Relaxed structures from a DFT study of interstitial H in amorphous Ga-Zn oxide (Ga:Zn = 5:1)

They can include metastable forms and reference structures, such as a clean host or a free molecule. Learned potentials proposed many of the starting structures, and made any amorphous part.

A periodic cell (Ga60HO102Zn12, charge +1), relaxed in r2SCAN:
175
Lattice="12.8299 0 0 0 12.8299 0 0 0 12.8299" pbc="T T T"
O 9.53 8.543 0.048
Ga 5.489 3.624 0.119
Ga 1.169 7.575 0.113
O 10.079 4.687 0.189
O 12.175 6.616 0.234
O 0.111 4.01 0.397
Ga 5.521 6.916 0.395
O 3.088 3.254 0.597
Ga 11.21 8.195 0.552
O 3.662 0.659 0.732
O 0.106 11.627 0.655
O 4.794 5.22 0.782
O 11.457 1.474 0.862
Ga 0.292 2.241 0.899
O 4.129 7.947 0.93
Ga 8.557 4.048 1.004
Ga 3.779 11.756 1.043
Ga 7.261 1.268 1.08
Ga 2.964 5.046 1.082
O 5.553 11.162 1.17
Ga 8.845 11.382 1.211
O 8.897 2.231 1.284
Ga 11.663 5.048 1.278
Ga 8.384 8.286 1.434
Ga 11.55 12.513 1.438
O 5.946 2.484 1.467
O 2.816 10.257 1.479
O 6.861 7.213 1.586
Zn 0.857 10.013 1.783
Ga 3.12 1.885 1.883
O 1.512 7.959 1.934
O 7.648 12.62 2.074
O 7.985 9.953 2.154
O 11.313 8.716 2.349
O 1.322 1.85 2.426
O 10.329 11.458 2.395
O 9.146 6.937 2.514
Zn 10.373 2.049 2.584
O 7.968 4.476 2.632
Zn 3.593 8.73 2.61
O 11.156 3.796 2.736
O 2.214 5.166 2.76
Ga 6.561 11.07 2.813
O 12.102 6.089 2.92
Ga 7.411 6.19 3.131
Ga 1.065 6.616 3.092
Zn 6.323 3.446 3.191
O 11.972 0.591 3.254
O 3.896 2.53 3.394
Ga 10.633 7.39 3.459
O 12.819 10.512 3.472
O 4.59 12.438 3.503
Ga 10.968 10.21 3.624
O 5.376 9.826 3.7
O 5.903 5.188 3.84
Zn 2.503 3.765 4.096
Ga 0.759 1.104 4.215
O 6.471 1.826 4.244
O 2.775 9.814 4.204
O 9.503 1.272 4.344
Ga 11.344 4.691 4.323
Ga 4.725 1.206 4.394
O 4.208 7.427 4.39
O 7.263 11.697 4.529
Ga 7.79 0.632 4.605
O 7.284 7.386 4.59
O 10.07 8.855 4.59
Ga 4.181 11.02 4.575
Ga 1.208 10.795 4.744
Ga 10.995 0.261 4.809
O 1.374 7.171 4.787
O 1.877 12.503 4.762
O 10.46 6.221 4.936
Ga 5.76 8.507 5.011
Ga 4.75 5.781 5.067
O 1.435 2.574 5.176
H 9.845 2.76 5.195
O 10.81 11.341 5.273
O 10.2 3.608 5.548
O 12.799 4.836 5.469
Ga 2.741 8.376 5.505
O 3.613 4.448 5.596
Ga 8.562 8.396 5.562
O 12.396 0.869 5.807
O 7.079 9.391 6.029
O 4.047 1.439 6.122
O 1.269 9.71 6.218
O 4.223 11.467 6.349
Ga 1.125 6.144 6.374
O 4.436 8.864 6.424
Ga 7.23 11.309 6.399
O 7.474 0.415 6.516
Ga 0.483 3.391 6.53
Ga 10.866 6.705 6.643
Zn 2.78 12.803 6.601
Ga 4.223 3.146 6.747
O 5.395 6.177 6.866
O 6.142 3.308 6.981
O 2.512 7.246 7.006
O 9.436 7.761 7.099
Ga 10.522 11.19 7.108
O 12.561 7.236 7.164
O 8.812 10.651 7.21
Ga 9.632 4.031 7.294
O 1.453 4.671 7.545
Ga 0.237 8.977 7.509
Ga 7.215 1.866 7.572
O 8.308 5.355 7.573
Ga 6.545 5.006 7.694
Ga 12.555 0.682 7.754
O 12.35 2.585 7.823
Ga 4.637 10.225 7.811
O 1.268 12.387 7.812
O 10.873 5.271 7.854
Ga 4.171 7.245 7.859
O 10.844 12.801 7.907
O 8.921 2.492 7.97
O 11.515 9.886 8.001
O 6.386 10.831 8.096
O 3.789 3.394 8.534
Ga 7.802 9.656 8.486
Ga 8.979 6.773 8.799
O 7.448 7.876 8.983
O 4.561 8.675 8.972
O 1.268 9.21 9.001
Ga 1.69 10.998 9.012
O 3.529 11.257 9.024
Zn 9.872 1.173 9.148
Ga 2.425 4.786 9.147
O 6.358 1.615 9.234
Zn 12.059 6.131 9.281
O 3.555 6.227 9.322
O 6.291 4.586 9.505
O 10.634 7.474 9.534
Ga 5.228 3.067 9.648
Ga 10.688 9.288 9.61
O 12.606 0.989 9.762
Zn 12.206 2.839 9.785
O 8.986 9.949 9.86
O 0.982 6.137 10.047
Zn 2.273 7.672 9.955
O 8.769 12.716 10.077
O 8.927 5.462 10.336
Zn 5.895 8.124 10.261
O 2.975 0.868 10.515
Ga 7.115 0.518 10.573
O 1.907 3.711 10.642
O 11.902 4.549 10.614
Ga 3.992 12.142 10.592
O 10.158 2.499 10.75
O 1.069 11.483 10.718
Ga 1.13 0.493 10.832
O 11.162 10.519 10.924
O 5.806 12.118 10.934
Ga 7.21 5.301 10.97
Ga 10.154 4.322 11.184
Ga 9.392 11.3 11.175
O 4.721 2.933 11.397
O 6.181 6.678 11.517
Ga 0.744 4.919 11.586
Ga 2.883 2.423 11.698
O 2.263 8.476 11.698
O 5.455 9.234 11.797
Ga 12.705 10.706 11.902
O 7.585 1.29 12.124
O 3.588 11.142 12.061
Zn 9.738 1.403 12.342
O 1.23 1.592 12.282
Ga 6.186 10.824 12.281
O 7.991 10.935 12.375
O 7.244 4.213 12.466
Ga 3.664 9.303 12.516
O 1.969 5.898 12.647
O 12.758 9.082 12.774
O 10.064 12.291 12.782

A periodic cell (Ga60HO102Zn12, charge +1), relaxed in HSE06:
175
Lattice="12.8299 0 0 0 12.8299 0 0 0 12.8299" pbc="T T T"
Ga 5.491 3.622 0.119
Ga 1.168 7.569 0.121
O 9.533 8.524 0.062
O 10.078 4.683 0.189
O 12.173 6.616 0.244
O 0.102 4.003 0.391
Ga 5.523 6.903 0.401
O 3.08 3.241 0.594
Ga 11.214 8.192 0.56
O 0.089 11.622 0.648
O 3.654 0.643 0.746
O 4.78 5.214 0.768
O 11.458 1.465 0.86
Ga 0.287 2.235 0.887
O 4.151 7.959 0.924
Ga 8.557 4.048 1.003
Ga 3.78 11.743 1.036
Ga 7.269 1.274 1.083
Ga 2.953 5.03 1.075
O 5.551 11.157 1.171
Ga 8.84 11.381 1.208
O 8.9 2.235 1.287
Ga 11.664 5.045 1.279
Ga 8.382 8.286 1.44
Ga 11.539 12.507 1.429
O 5.962 2.493 1.466
O 2.81 10.255 1.474
O 6.868 7.202 1.583
Zn 0.853 10.015 1.776
Ga 3.097 1.871 1.878
O 1.518 7.946 1.935
O 7.978 9.956 2.146
O 7.641 12.614 2.056
O 1.305 1.832 2.413
O 11.316 8.714 2.352
O 10.329 11.45 2.387
O 9.139 6.952 2.53
Zn 10.381 2.054 2.587
O 7.974 4.488 2.626
Zn 3.588 8.735 2.598
O 11.153 3.808 2.741
O 2.211 5.155 2.751
Ga 6.564 11.075 2.815
O 12.104 6.092 2.918
Ga 7.412 6.194 3.135
Ga 1.068 6.605 3.091
Zn 6.344 3.45 3.196
O 11.952 0.602 3.257
O 3.882 2.509 3.381
Ga 10.635 7.395 3.46
O 12.82 10.511 3.469
O 4.59 12.434 3.525
Ga 10.972 10.213 3.622
O 5.386 9.833 3.709
O 5.916 5.19 3.85
Zn 2.521 3.759 4.098
Ga 0.745 1.104 4.213
O 2.785 9.815 4.206
O 6.465 1.831 4.254
Ga 11.342 4.7 4.324
Ga 4.72 1.208 4.392
O 9.497 1.279 4.367
O 4.222 7.424 4.399
O 7.262 11.717 4.532
Ga 7.786 0.649 4.632
O 7.281 7.385 4.596
O 10.07 8.86 4.585
Ga 4.191 11.014 4.587
Ga 1.214 10.79 4.734
Ga 10.989 0.267 4.815
O 1.396 7.152 4.782
O 1.857 12.503 4.761
O 10.471 6.232 4.936
Ga 5.767 8.513 5.012
Ga 4.764 5.782 5.073
O 1.408 2.586 5.154
H 9.834 2.775 5.194
O 10.809 11.347 5.271
O 10.181 3.624 5.546
O 12.783 4.844 5.483
Ga 2.751 8.37 5.497
O 3.64 4.436 5.59
Ga 8.567 8.391 5.555
O 12.391 0.868 5.809
O 7.096 9.399 6.016
O 4.037 1.449 6.115
O 1.258 9.697 6.197
Ga 1.123 6.152 6.374
O 4.443 8.869 6.415
Ga 7.242 11.309 6.393
O 4.208 11.46 6.356
O 7.465 0.422 6.529
Ga 0.485 3.399 6.525
Ga 10.87 6.705 6.644
Zn 2.775 12.802 6.59
Ga 4.232 3.143 6.753
O 5.391 6.17 6.877
O 6.144 3.308 7.002
O 2.516 7.252 6.998
O 9.435 7.753 7.089
Ga 10.529 11.191 7.102
O 12.562 7.243 7.157
O 8.819 10.662 7.21
Ga 9.619 4.04 7.291
O 1.468 4.674 7.531
Ga 0.239 8.982 7.5
Ga 7.217 1.868 7.588
O 8.3 5.356 7.588
Ga 6.54 5.006 7.708
Ga 12.563 0.681 7.755
O 12.377 2.581 7.821
Ga 4.642 10.222 7.809
O 1.271 12.384 7.818
O 10.861 5.275 7.853
Ga 4.166 7.245 7.857
O 10.857 12.794 7.909
O 8.922 2.496 7.968
O 11.515 9.885 7.997
O 6.391 10.825 8.079
O 3.798 3.398 8.537
Ga 7.809 9.664 8.477
Ga 8.979 6.779 8.798
O 7.465 7.892 8.988
O 4.58 8.669 8.955
O 1.269 9.219 8.987
Ga 1.696 11.002 9.018
O 3.533 11.247 9.035
Zn 9.867 1.164 9.14
Ga 2.422 4.787 9.142
O 6.364 1.624 9.249
Zn 12.041 6.129 9.294
O 3.538 6.233 9.313
O 6.29 4.591 9.517
O 10.627 7.484 9.526
Ga 10.685 9.295 9.603
Ga 5.23 3.073 9.656
O 12.618 0.989 9.758
Zn 12.201 2.835 9.78
O 8.992 9.967 9.847
O 0.972 6.126 10.044
Zn 2.249 7.667 9.957
O 8.767 12.724 10.093
O 8.928 5.463 10.342
Zn 5.906 8.128 10.261
O 2.977 0.86 10.525
Ga 7.114 0.522 10.585
O 1.911 3.715 10.638
O 11.9 4.545 10.618
Ga 3.995 12.136 10.596
O 10.164 2.503 10.748
O 1.061 11.482 10.718
Ga 1.134 0.49 10.83
O 11.158 10.509 10.928
O 5.806 12.127 10.948
Ga 7.215 5.308 10.977
Ga 10.154 4.321 11.188
Ga 9.391 11.3 11.176
O 4.718 2.936 11.401
O 6.188 6.682 11.525
Ga 0.743 4.912 11.581
Ga 2.88 2.425 11.691
O 2.266 8.458 11.706
O 5.452 9.25 11.78
Ga 12.7 10.7 11.9
O 7.586 1.295 12.13
O 3.587 11.134 12.059
Zn 9.737 1.402 12.34
O 1.229 1.593 12.273
Ga 6.189 10.824 12.285
O 7.994 10.927 12.372
O 7.241 4.219 12.469
Ga 3.67 9.296 12.504
O 1.953 5.888 12.654
O 12.76 9.079 12.776
O 10.057 12.288 12.781

A periodic cell (Ga60HO102Zn12, charge +1), relaxed in r2SCAN:
175
Lattice="12.8299 0 0 0 12.8299 0 0 0 12.8299" pbc="T T T"
O 9.538 8.557 0.032
Ga 5.53 3.651 0.134
Ga 1.178 7.577 0.105
O 10.085 4.705 0.218
O 12.188 6.625 0.247
O 0.124 3.995 0.416
Ga 5.524 6.907 0.408
Ga 11.221 8.208 0.529
O 3.062 3.241 0.605
O 0.107 11.606 0.605
O 3.747 0.662 0.7
O 4.783 5.223 0.801
O 11.501 1.462 0.919
Ga 0.34 2.216 0.857
O 4.163 7.994 0.918
Ga 3.769 11.75 1.024
Ga 7.259 1.3 1.122
Ga 8.591 4.053 1.054
Ga 2.951 5.032 1.081
O 5.54 11.122 1.167
Ga 8.828 11.4 1.212
Ga 11.476 12.475 1.204
O 8.923 2.225 1.332
Ga 11.675 5.057 1.29
Ga 8.395 8.295 1.418
O 5.944 2.516 1.506
O 2.785 10.288 1.499
O 6.88 7.212 1.58
Zn 0.838 10.016 1.784
Ga 3.205 1.873 1.871
O 1.517 7.97 1.932
O 7.619 12.612 2.056
O 8.002 9.966 2.151
O 1.388 1.741 2.341
O 11.34 8.818 2.308
O 10.347 11.575 2.376
O 9.172 6.987 2.517
Zn 10.448 2.037 2.646
Zn 3.567 8.759 2.592
O 11.094 3.858 2.726
O 7.992 4.497 2.671
O 2.194 5.158 2.75
Ga 6.561 11.058 2.814
O 12.088 6.14 2.913
Ga 7.434 6.214 3.143
Ga 1.058 6.617 3.084
Zn 6.357 3.462 3.243
O 3.86 2.53 3.427
Ga 10.657 7.514 3.435
O 11.958 0.855 3.517
O 0.005 10.587 3.465
O 4.515 12.443 3.527
Ga 10.995 10.361 3.636
O 5.374 9.816 3.694
O 5.915 5.206 3.853
Ga 0.851 1.189 4.11
Zn 2.474 3.796 4.128
O 6.456 1.813 4.25
O 2.767 9.812 4.221
Ga 11.243 4.78 4.302
Ga 4.708 1.207 4.415
O 4.196 7.41 4.383
O 9.475 1.308 4.473
O 7.24 11.704 4.532
O 7.299 7.43 4.566
O 10.065 9.013 4.555
Ga 4.193 10.992 4.588
Ga 7.778 0.635 4.674
O 1.36 7.09 4.799
Ga 1.207 10.793 4.771
O 10.448 6.37 4.913
O 1.757 12.545 4.857
Ga 5.737 8.485 5.01
Ga 11.047 0.492 5.061
O 1.303 2.656 5.131
H 9.694 2.906 5.149
Ga 4.746 5.769 5.078
O 10.984 11.508 5.363
O 10.075 3.743 5.494
O 12.629 4.826 5.535
Ga 2.708 8.312 5.508
Ga 8.565 8.469 5.528
O 3.586 4.457 5.616
O 7.036 9.394 6.029
O 3.993 1.44 6.126
O 12.358 1.215 6.196
O 1.266 9.642 6.201
Ga 1.086 6.015 6.39
O 4.397 8.829 6.424
Ga 7.172 11.303 6.415
O 4.264 11.445 6.362
Ga 0.116 3.25 6.525
O 7.389 0.395 6.555
Ga 10.856 6.81 6.624
Zn 2.805 12.766 6.607
Ga 4.168 3.144 6.768
O 5.418 6.156 6.857
O 6.078 3.296 6.987
O 2.508 7.124 6.987
O 9.419 7.865 7.079
O 8.807 10.648 7.134
Ga 10.525 11.14 7.13
O 12.581 7.216 7.159
Ga 9.86 3.946 7.384
Ga 0.262 8.935 7.526
Ga 7.155 1.876 7.586
O 1.313 4.479 7.552
O 8.345 5.269 7.562
Ga 6.594 4.981 7.671
O 11.562 3.082 7.822
Ga 4.659 10.151 7.821
O 1.295 12.187 7.772
Ga 12.607 0.431 7.855
Ga 4.158 7.159 7.859
O 8.851 2.47 7.956
O 10.695 5.557 7.987
O 11.54 9.851 8.009
O 6.399 10.764 8.125
O 10.897 12.653 8.126
Ga 7.843 9.574 8.419
O 3.743 3.352 8.552
Ga 9.064 6.671 8.757
O 7.511 7.822 8.99
O 4.558 8.592 8.969
O 1.298 9.134 9.023
Ga 1.762 10.893 9.038
Zn 9.798 1.196 9.069
Ga 2.354 4.714 9.114
O 3.578 11.205 9.052
O 6.305 1.622 9.257
O 3.536 6.127 9.297
Zn 12.052 6.208 9.328
O 0.164 1.33 9.432
O 6.288 4.593 9.501
O 10.63 7.522 9.645
Ga 10.689 9.307 9.635
Zn 12.023 2.945 9.692
Ga 5.201 3.101 9.656
O 8.995 10.013 9.79
O 0.99 6.101 10.028
Zn 2.321 7.586 9.97
O 8.745 12.783 10.106
Zn 5.956 8.103 10.232
O 8.926 5.446 10.361
O 3.067 0.881 10.495
Ga 7.088 0.574 10.601
O 0.992 11.569 10.613
Ga 4.035 12.131 10.599
Ga 1.221 0.568 10.696
O 1.935 3.71 10.68
O 11.891 4.609 10.669
O 10.198 2.515 10.762
O 11.152 10.569 10.928
Ga 7.21 5.303 10.97
O 5.827 12.134 10.983
Ga 9.369 11.326 11.124
Ga 10.154 4.357 11.225
O 4.747 2.959 11.424
O 6.169 6.671 11.526
Ga 0.75 4.9 11.589
Ga 2.918 2.431 11.705
O 2.286 8.46 11.679
O 5.466 9.265 11.724
Ga 12.74 10.697 11.845
O 3.528 11.135 12.044
O 7.567 1.344 12.156
O 1.233 1.559 12.215
Zn 9.665 1.46 12.332
Ga 6.218 10.813 12.29
O 8.02 10.929 12.371
O 7.273 4.24 12.502
Ga 3.697 9.296 12.464
O 1.969 5.899 12.647
O 12.771 9.071 12.703
O 10.032 12.343 12.739

A periodic cell (Ga60HO102Zn12, charge +1), relaxed in HSE06:
175
Lattice="12.8299 0 0 0 12.8299 0 0 0 12.8299" pbc="T T T"
Ga 5.513 3.663 0.145
Ga 1.193 7.581 0.106
O 9.548 8.548 0.052
O 10.086 4.706 0.221
O 12.196 6.635 0.249
O 0.125 3.992 0.415
Ga 5.523 6.908 0.426
Ga 11.233 8.211 0.536
O 3.08 3.225 0.603
O 0.06 11.62 0.573
O 3.759 0.636 0.694
O 4.752 5.242 0.794
O 11.494 1.465 0.929
Ga 0.332 2.212 0.853
O 4.218 8.105 0.86
Ga 3.748 11.723 1.023
Ga 7.255 1.316 1.122
Ga 8.59 4.061 1.054
Ga 2.925 5.006 1.079
O 5.519 11.095 1.164
Ga 8.809 11.405 1.216
Ga 11.439 12.481 1.179
O 8.918 2.235 1.333
Ga 11.683 5.063 1.287
Ga 8.395 8.306 1.429
O 5.954 2.539 1.513
O 6.889 7.203 1.581
O 2.678 10.446 1.677
Zn 0.774 10.069 1.78
Ga 3.198 1.841 1.857
O 1.559 7.954 1.924
O 7.589 12.612 2.03
O 7.981 9.976 2.145
O 1.383 1.722 2.324
O 11.358 8.827 2.307
O 10.335 11.575 2.365
O 9.171 7.012 2.533
Zn 3.489 8.845 2.511
Zn 10.454 2.056 2.654
O 11.1 3.877 2.727
O 8.015 4.513 2.673
O 2.186 5.136 2.747
Ga 6.54 11.075 2.825
O 12.103 6.151 2.902
Ga 7.442 6.219 3.149
Ga 1.075 6.609 3.081
Zn 6.402 3.464 3.256
O 3.842 2.481 3.418
Ga 10.67 7.529 3.429
O 11.956 0.879 3.538
O 12.81 10.595 3.492
O 4.574 12.425 3.565
O 5.383 9.821 3.711
Ga 10.978 10.386 3.652
O 5.938 5.201 3.861
Ga 0.859 1.181 4.094
Zn 2.496 3.773 4.134
O 6.467 1.82 4.268
Ga 11.255 4.793 4.3
O 2.782 9.787 4.255
Ga 4.724 1.202 4.419
O 4.219 7.386 4.416
O 9.477 1.325 4.497
O 10.059 9.023 4.543
O 7.264 11.718 4.534
O 7.301 7.425 4.574
Ga 4.198 10.977 4.606
Ga 7.787 0.647 4.703
O 1.381 7.072 4.795
Ga 1.222 10.778 4.758
O 1.754 12.536 4.849
O 10.479 6.386 4.904
Ga 5.739 8.481 5.006
Ga 11.052 0.513 5.077
O 1.289 2.648 5.118
H 9.702 2.923 5.147
Ga 4.772 5.754 5.091
O 10.95 11.533 5.367
O 10.075 3.76 5.491
O 12.635 4.823 5.532
Ga 2.732 8.288 5.502
Ga 8.567 8.465 5.518
O 3.623 4.429 5.608
O 7.049 9.398 6.015
O 4.001 1.435 6.125
O 12.354 1.22 6.225
O 1.252 9.64 6.192
Ga 1.085 6.018 6.388
O 4.414 8.816 6.435
Ga 7.182 11.297 6.406
O 4.239 11.422 6.38
Ga 0.12 3.251 6.518
O 7.382 0.392 6.57
Ga 10.86 6.811 6.621
Zn 2.801 12.763 6.595
Ga 4.184 3.13 6.776
O 5.424 6.134 6.874
O 6.086 3.288 7.013
O 2.507 7.123 6.986
O 12.581 7.219 7.149
O 9.422 7.857 7.06
O 8.808 10.654 7.14
Ga 10.523 11.145 7.129
Ga 9.865 3.942 7.38
O 1.327 4.473 7.535
Ga 0.252 8.94 7.509
Ga 7.161 1.871 7.601
O 8.347 5.255 7.581
Ga 6.6 4.972 7.69
O 11.57 3.102 7.819
Ga 4.159 7.15 7.849
Ga 4.661 10.136 7.828
O 1.299 12.194 7.788
Ga 12.608 0.428 7.87
O 8.859 2.461 7.95
O 10.689 5.561 7.979
O 11.529 9.848 8.001
O 6.4 10.751 8.109
O 10.902 12.645 8.136
Ga 7.848 9.579 8.407
O 3.753 3.34 8.557
Ga 9.072 6.664 8.749
O 7.538 7.824 8.967
O 4.564 8.57 8.965
O 1.28 9.142 9.008
Ga 1.76 10.893 9.038
Zn 9.784 1.177 9.068
Ga 2.355 4.697 9.103
O 3.577 11.175 9.084
O 6.313 1.634 9.27
O 3.52 6.115 9.276
Zn 12.035 6.197 9.333
O 0.15 1.322 9.448
O 6.289 4.6 9.52
O 10.625 7.526 9.632
Ga 10.677 9.308 9.622
Zn 12.002 2.939 9.692
Ga 5.206 3.108 9.665
O 8.99 10.017 9.784
Zn 2.28 7.564 9.92
O 0.978 6.074 10.015
O 8.725 12.782 10.12
Zn 6.001 8.074 10.192
O 8.923 5.451 10.375
O 3.057 0.857 10.518
Ga 7.073 0.581 10.614
O 0.987 11.566 10.614
Ga 4.019 12.109 10.626
Ga 1.211 0.564 10.704
O 1.94 3.705 10.678
O 11.886 4.604 10.679
O 10.19 2.525 10.764
O 11.14 10.555 10.926
Ga 7.21 5.31 10.987
O 5.801 12.164 11.025
Ga 9.359 11.321 11.123
Ga 10.152 4.362 11.232
O 4.744 2.966 11.429
O 6.169 6.681 11.541
Ga 0.752 4.892 11.581
O 2.299 8.417 11.645
O 5.522 9.315 11.605
Ga 2.919 2.426 11.7
Ga 12.726 10.692 11.831
O 3.511 11.073 12.059
O 7.557 1.359 12.159
O 1.231 1.563 12.215
Zn 9.643 1.468 12.327
Ga 3.78 9.235 12.271
Ga 6.225 10.83 12.302
O 8.022 10.922 12.373
O 7.258 4.256 12.519
O 1.956 5.889 12.651
O 12.792 9.078 12.71
O 10.007 12.353 12.732

A periodic cell (Ga60HO102Zn12, charge +1), relaxed in r2SCAN:
175
Lattice="12.8299 0 0 0 12.8299 0 0 0 12.8299" pbc="T T T"
Ga 5.463 3.622 0.108
O 10.031 4.491 0.09
O 11.76 6.549 0.134
O 9.486 8.655 0.085
O 0.065 4.02 0.402
Ga 5.557 6.941 0.391
O 3.182 3.299 0.574
Ga 11.165 8.257 0.596
O 3.753 0.675 0.713
O 0.056 11.455 0.684
O 4.875 5.237 0.829
O 11.444 1.436 0.901
Ga 0.249 2.244 0.855
Ga 8.493 3.984 0.932
O 4.14 7.924 0.99
Ga 7.193 1.222 1.089
Ga 3.817 11.786 1.116
Ga 11.529 5.013 1.237
Ga 3.061 5.088 1.182
O 5.564 11.113 1.208
Ga 8.844 11.363 1.232
O 8.832 2.18 1.279
O 5.913 2.482 1.469
Ga 8.38 8.285 1.471
O 2.886 10.253 1.53
Ga 11.548 12.466 1.453
O 6.852 7.237 1.634
O 1.299 7.975 1.709
Ga 3.183 1.921 1.833
Zn 0.924 9.941 1.831
O 7.618 12.598 2.11
O 1.37 1.705 2.247
O 7.998 9.944 2.203
O 11.311 8.732 2.366
O 10.322 11.436 2.425
O 9.159 6.923 2.523
Zn 10.263 2.103 2.623
O 7.924 4.473 2.557
O 11.117 3.816 2.702
Zn 3.853 8.81 2.664
O 2.262 5.225 2.821
Ga 6.579 11.023 2.83
O 12.105 6.099 2.877
Ga 1.073 6.693 3.002
Ga 7.414 6.17 3.144
Zn 6.317 3.433 3.19
O 12.029 0.484 3.262
O 3.82 2.553 3.413
Ga 10.651 7.381 3.472
O 0.011 10.46 3.495
O 4.482 12.422 3.493
Ga 10.986 10.215 3.659
O 5.384 9.804 3.752
O 5.939 5.145 3.938
Ga 0.846 0.999 3.959
O 9.467 1.134 4.182
O 6.42 1.783 4.214
Zn 2.374 3.8 4.152
O 2.788 9.802 4.211
Ga 11.436 4.741 4.281
Ga 4.663 1.202 4.365
O 4.265 7.419 4.395
Ga 7.763 0.591 4.532
O 7.191 11.658 4.549
O 7.321 7.37 4.606
O 10.099 8.847 4.615
Ga 4.171 11.017 4.622
O 1.383 7.203 4.723
Ga 10.978 0.297 4.793
Ga 1.206 10.746 4.778
O 1.816 12.476 4.805
O 1.189 2.523 4.9
O 10.479 6.2 4.956
Ga 4.706 5.755 5.083
Ga 5.8 8.474 5.081
O 10.886 11.371 5.302
O 0.127 4.795 5.439
Ga 2.748 8.337 5.469
O 10.719 3.463 5.574
O 3.528 4.45 5.648
Ga 8.614 8.341 5.595
O 12.255 0.997 5.9
Ga 12.575 2.951 6.026
O 3.965 1.442 6.088
O 7.134 9.332 6.109
O 1.32 9.74 6.29
Ga 1.14 6.079 6.385
O 4.443 8.882 6.428
Ga 7.261 11.308 6.414
O 4.163 11.492 6.382
O 7.501 0.407 6.468
Zn 2.707 12.818 6.626
Ga 4.245 3.124 6.706
Ga 10.935 6.658 6.681
O 6.144 3.287 6.943
O 5.374 6.153 6.882
O 2.585 7.164 6.923
O 12.6 7.273 7.021
Ga 9.701 3.966 7.065
O 9.5 7.721 7.137
Ga 10.538 11.233 7.12
O 8.837 10.66 7.219
O 8.355 5.295 7.417
Ga 7.258 1.86 7.515
Ga 0.211 8.964 7.5
Ga 6.597 4.997 7.623
O 12.52 2.639 7.844
Ga 4.627 10.244 7.818
Ga 12.524 0.759 7.853
O 8.951 2.5 7.885
O 1.269 4.957 7.94
O 10.842 5.211 7.866
Ga 4.179 7.267 7.872
O 1.228 12.468 7.91
O 11.498 9.89 7.992
O 10.863 12.792 8.015
O 6.384 10.834 8.073
Ga 7.773 9.594 8.434
O 3.858 3.386 8.513
Zn 12.436 4.379 8.726
Ga 9.021 6.685 8.766
O 7.463 7.796 8.952
O 4.617 8.688 8.971
O 1.234 9.217 9.002
Ga 1.662 10.999 9.023
O 3.5 11.249 9.045
Zn 9.83 1.207 9.148
Ga 2.637 4.719 9.111
O 6.403 1.612 9.192
O 6.324 4.617 9.45
O 3.479 6.315 9.377
Ga 5.324 3.067 9.625
O 10.544 7.552 9.636
Ga 10.607 9.367 9.573
O 12.54 0.98 9.899
O 8.887 9.955 9.861
Zn 2.208 7.727 9.957
O 8.74 12.712 10.061
H 12.089 1.771 10.24
O 8.975 5.379 10.285
Zn 5.932 8.124 10.276
O 2.983 0.885 10.513
Ga 7.097 0.498 10.556
O 11.925 4.659 10.6
Ga 3.983 12.135 10.607
O 2.016 3.866 10.667
O 1.05 11.498 10.739
O 10.14 2.346 10.765
O 11.108 10.629 10.847
Ga 1.175 0.491 10.88
Ga 7.255 5.294 10.939
O 0.727 6.671 10.861
Zn 11.634 6.701 10.901
O 5.803 12.078 10.881
Ga 10.21 4.137 11.08
Ga 9.337 11.314 11.173
O 4.745 2.947 11.348
O 6.236 6.669 11.521
Ga 2.913 2.484 11.667
Ga 0.805 4.903 11.675
O 2.377 8.613 11.666
O 5.498 9.192 11.861
Ga 12.643 10.662 11.864
O 7.508 1.245 12.134
O 3.664 11.174 12.116
O 1.25 1.679 12.241
Ga 6.164 10.832 12.282
Zn 9.687 1.354 12.386
O 7.207 4.161 12.395
O 12.608 8.921 12.437
O 7.961 10.979 12.4
Ga 3.716 9.332 12.608
Ga 1.195 7.576 12.655
O 1.986 5.87 12.819
O 10.057 12.264 12.814
